Relaxed structures from a DFT study of Ag on Co's site in CoSi (P213)

They can include metastable forms and reference structures, such as a clean host or a free molecule. Learned potentials proposed many of the starting structures, and made any amorphous part.

A periodic cell (AgCo63Si64), relaxed in PBEsol:
128
Lattice="0 8.7707 8.7707 8.7707 0 8.7707 8.7707 8.7707 0" pbc="T T T"
Co 5.024 5.03 0.64
Ag 0.658 0.662 0.66
Co 8.12 7.219 1.534
Co 3.763 2.86 1.554
Co 5.936 3.75 2.836
Co 5.919 8.117 2.846
Co 10.334 8.156 2.826
Co 1.553 3.766 2.858
Si 5.07 5.893 2.881
Si 9.46 10.352 3.021
Si 3.705 3.708 3.706
Co 2.835 5.939 3.748
Co 7.216 5.944 3.742
Si 8.085 8.09 3.687
Co 2.857 1.556 3.764
Co 7.207 10.327 3.753
Co 5.027 0.642 5.026
Co 0.639 5.028 5.029
Co 5.027 5.03 5.029
Co 9.407 5.031 5.025
Co 5.023 9.41 5.029
Si 5.89 2.883 5.072
Si 5.889 7.265 5.077
Si 10.273 7.263 5.074
Co 9.409 9.403 5.051
Si 10.29 11.662 5.099
Co 3.746 2.838 5.938
Co 8.114 2.848 5.921
Si 2.88 5.074 5.891
Si 7.261 5.079 5.891
Co 3.741 7.22 5.942
Co 8.126 7.22 5.934
Co 12.51 7.215 5.935
Si 7.259 9.454 5.897
Si 11.656 9.456 5.902
Co 8.129 11.601 5.936
Co 5.94 3.744 7.218
Co 10.324 3.755 7.208
Co 1.532 8.123 7.217
Co 5.933 8.129 7.218
Co 10.32 8.128 7.218
Co 14.682 8.128 7.201
Co 5.933 12.513 7.213
Co 10.321 12.515 7.225
Si 5.075 5.892 7.263
Si 9.451 5.898 7.26
Si 5.072 10.277 7.261
Si 9.454 10.276 7.271
Si 13.837 10.28 7.259
Si 9.448 14.651 7.264
Co 7.216 1.535 8.121
Si 8.087 3.689 8.087
Co 2.845 5.922 8.116
Co 7.217 5.936 8.128
Co 11.597 5.937 8.131
Si 3.686 8.088 8.089
Si 8.08 8.084 8.082
Si 12.457 8.08 8.081
Co 7.217 10.323 8.127
Co 11.602 10.324 8.13
Si 8.079 12.461 8.078
Si 12.472 12.465 8.081
Co 7.2 14.686 8.127
Co 2.824 10.337 8.155
Co 5.027 5.026 9.409
Co 9.399 5.053 9.411
Co 5.05 9.413 9.401
Co 9.408 9.412 9.41
Co 13.773 9.418 9.403
Si 14.661 11.658 9.446
Co 9.401 13.776 9.416
Si 10.349 3.022 9.461
Si 5.895 7.262 9.452
Si 10.273 7.273 9.456
Si 14.648 7.265 9.45
Si 10.275 11.643 9.458
Si 5.901 11.659 9.454
Si 10.306 15.901 9.486
Co 8.153 2.827 10.336
Si 7.26 5.076 10.275
Si 11.659 5.101 10.291
Co 3.751 7.21 10.326
Co 8.125 7.22 10.321
Co 12.512 7.226 10.323
Si 7.27 9.457 10.275
Si 11.64 9.46 10.276
Si 15.897 9.487 10.308
Co 8.128 11.605 10.323
Co 12.515 11.603 10.32
Si 7.258 13.84 10.279
Si 11.663 13.82 10.279
Si 3.019 9.463 10.35
Co 5.934 8.132 11.599
Co 10.321 8.131 11.603
Si 9.456 10.278 11.641
Co 10.318 12.518 11.601
Co 14.708 12.512 11.598
Si 13.843 14.658 11.648
Si 9.453 5.904 11.658
Si 5.097 10.293 11.661
Si 13.817 10.281 11.665
Si 9.445 14.664 11.657
Co 7.212 5.937 12.512
Si 8.077 8.083 12.459
Si 12.462 8.083 12.473
Co 7.223 10.324 12.513
Co 11.6 10.321 12.516
Si 8.08 12.475 12.464
Si 12.466 12.469 12.467
Si 16.84 12.487 12.478
Co 11.596 14.711 12.511
Si 12.476 16.843 12.485
Si 10.277 7.261 13.839
Co 9.414 9.404 13.774
Si 14.655 11.65 13.844
Si 10.278 11.667 13.819
Co 13.79 13.793 13.792
Si 14.654 16.031 13.833
Si 7.262 9.451 14.65
Co 8.125 7.203 14.684
Si 11.655 9.448 14.662
Co 12.509 11.599 14.71
Si 11.646 13.846 14.656
Si 16.028 13.835 14.656
Si 9.484 10.31 15.899
Si 13.831 14.657 16.03
Si 12.484 12.479 16.841
Si 16.791 16.794 16.792
